Relaxed surfaces of ScPt7 (Fm-3m)

Miller indices refer to the conventional cell with roughly a = 7.9 Å. A slab's termination, or an adsorbate's site, needn't be the most stable one. Unless it was free, the lattice is the bulk crystal's, which may come from another functional.

A (111) slab (21 Pt and 3 Sc atoms), relaxed in r2SCAN with the first 8 atoms held:
24
Lattice="5.6031 0 0 -2.8016 4.8524 0 0 0 26.3373" pbc="T T F"
Pt 0 1.617 12.025
Pt 2.802 1.617 12.025
Pt -1.401 4.044 12.025
Pt 1.401 4.044 12.025
Pt 1.401 0.809 14.312
Pt 4.202 0.809 14.312
Sc 0 3.235 14.312
Pt 2.802 3.235 14.312
Pt 1.393 0.805 7.457
Pt 4.21 0.805 7.457
Pt 0 3.235 7.504
Pt 2.802 3.243 7.457
Sc 0 0 9.618
Pt 2.802 0.006 9.764
Pt 1.406 2.423 9.764
Pt 4.197 2.423 9.764
Pt 0 0 16.594
Pt 2.802 0.008 16.601
Pt 1.408 2.422 16.601
Pt 4.195 2.422 16.601
Pt 0 1.6 18.86
Pt -1.416 4.052 18.86
Pt 1.416 4.052 18.86
Sc 2.802 1.617 19.017

A (331) slab (42 Pt and 6 Sc atoms), relaxed in r2SCAN with the first 20 atoms held:
48
Lattice="5.6031 0 0 2.8016 12.2117 0 0 0 25.8073" pbc="T T F"
Sc 2.802 4.499 11.086
Pt 5.603 4.499 11.086
Pt 4.202 10.605 11.086
Pt 7.004 10.605 11.086
Pt 2.802 0.643 11.995
Pt 5.603 0.643 11.995
Pt 4.202 6.749 11.995
Pt 7.004 6.749 11.995
Pt 1.401 2.892 12.904
Pt 4.202 2.892 12.904
Pt 2.802 8.998 12.904
Sc 5.603 8.998 12.904
Pt 2.802 5.142 13.813
Pt 5.603 5.142 13.813
Pt 4.202 11.248 13.813
Pt 7.004 11.248 13.813
Pt 2.802 1.285 14.722
Sc 5.603 1.285 14.722
Pt 4.202 7.391 14.722
Pt 7.004 7.391 14.722
Pt 1.381 1.817 7.585
Pt 4.222 1.817 7.585
Pt 2.802 3.991 8.437
Pt 5.603 3.962 8.413
Pt 4.184 9.98 8.497
Pt 7.023 9.98 8.497
Pt 2.802 0.014 9.111
Sc 2.802 12.21 9.053
Pt 1.408 6.102 9.269
Pt 4.195 6.102 9.269
Pt 2.802 8.293 10.096
Pt 1.404 2.217 10.228
Pt 4.199 2.217 10.228
Pt 5.603 8.296 10.166
Pt 2.802 9.662 15.585
Pt 5.603 9.666 15.638
Pt 1.404 3.656 15.717
Pt 4.199 3.656 15.717
Pt 5.603 5.833 16.546
Sc 2.802 5.754 16.689
Pt 4.223 11.851 16.711
Pt 6.983 11.851 16.711
Pt 2.802 1.912 17.249
Pt 5.603 1.881 17.211
Pt 4.193 8.015 17.419
Pt 7.013 8.015 17.419
Pt 2.802 10.144 18.24
Sc 5.603 10.192 18.341

A (110) slab (28 Pt and 4 Sc atoms), relaxed in r2SCAN:
32
Lattice="5.6031 0 0 0 7.924 0 0 0 26.1062" pbc="T T F"
Pt 1.386 2.003 7.671
Pt 4.217 2.003 7.671
Sc 0 7.892 8.701
Pt 0 3.982 8.893
Pt 2.802 4.023 8.938
Pt 2.802 7.916 8.874
Pt 1.388 5.97 10.142
Pt 4.215 5.97 10.142
Pt 1.397 1.961 10.336
Pt 4.206 1.961 10.336
Sc 2.802 3.979 11.618
Pt 0 7.882 11.628
Pt 0 3.987 11.67
Pt 2.802 7.863 11.654
Pt 1.406 1.962 13.056
Pt 4.198 1.962 13.056
Pt 1.396 5.924 13.051
Pt 4.207 5.924 13.051
Pt 2.802 0.025 14.436
Sc 0 0.017 14.488
Pt 0 3.901 14.452
Pt 2.802 3.92 14.478
Pt 1.404 5.923 15.771
Pt 4.199 5.923 15.771
Pt 1.414 2.008 15.964
Pt 4.189 2.008 15.964
Pt 2.802 0.02 17.213
Pt 0 0.061 17.168
Pt 0 3.954 17.232
Sc 2.802 3.93 17.405
Pt 1.416 5.965 18.435
Pt 4.188 5.965 18.435

A (211) slab (49 Pt and 7 Sc atoms), relaxed in r2SCAN with the first 24 atoms held:
56
Lattice="5.6031 0 0 0 13.7248 0 0 0 25.4136" pbc="T T F"
Sc 0 4.575 10.685
Pt 2.802 4.575 10.685
Pt 0 11.437 10.685
Pt 2.802 11.437 10.685
Pt 1.401 2.287 11.494
Pt 4.202 2.287 11.494
Pt 1.401 9.15 11.494
Pt 4.202 9.15 11.494
Pt 0 0 12.302
Sc 2.802 0 12.302
Pt 0 6.862 12.302
Pt 2.802 6.862 12.302
Pt 1.401 4.575 13.111
Pt 4.202 4.575 13.111
Pt 1.401 11.437 13.111
Pt 4.202 11.437 13.111
Pt 0 2.287 13.92
Pt 2.802 2.287 13.92
Sc 0 9.15 13.92
Pt 2.802 9.15 13.92
Pt 1.401 0 14.729
Pt 4.202 0 14.729
Pt 1.401 6.862 14.729
Pt 4.202 6.862 14.729
Sc 0 13.708 7.494
Pt 2.802 6.65 7.619
Pt 2.802 13.571 7.604
Pt 0 6.7 7.69
Pt 1.365 4.421 8.314
Pt 4.238 4.421 8.314
Pt 1.37 11.384 8.296
Pt 4.233 11.384 8.296
Sc 2.802 9.048 8.652
Pt 0 2.202 8.932
Pt 2.802 2.218 8.952
Pt 0 9.133 8.984
Pt 1.384 0.024 9.902
Pt 4.219 0.024 9.902
Pt 1.42 6.901 9.955
Pt 4.183 6.901 9.955
Pt 0 4.518 15.471
Pt 0 11.411 15.489
Pt 2.802 11.402 15.493
Sc 2.802 4.583 15.558
Pt 1.394 2.271 16.439
Pt 4.209 2.271 16.439
Pt 1.381 9.146 16.414
Pt 4.222 9.146 16.414
Pt 2.802 0.05 17.142
Pt 0 6.919 17.114
Pt 2.802 6.938 17.155
Sc 0 0.052 17.288
Pt 1.417 4.689 17.762
Pt 4.186 4.689 17.762
Pt 1.405 11.577 17.802
Pt 4.198 11.577 17.802
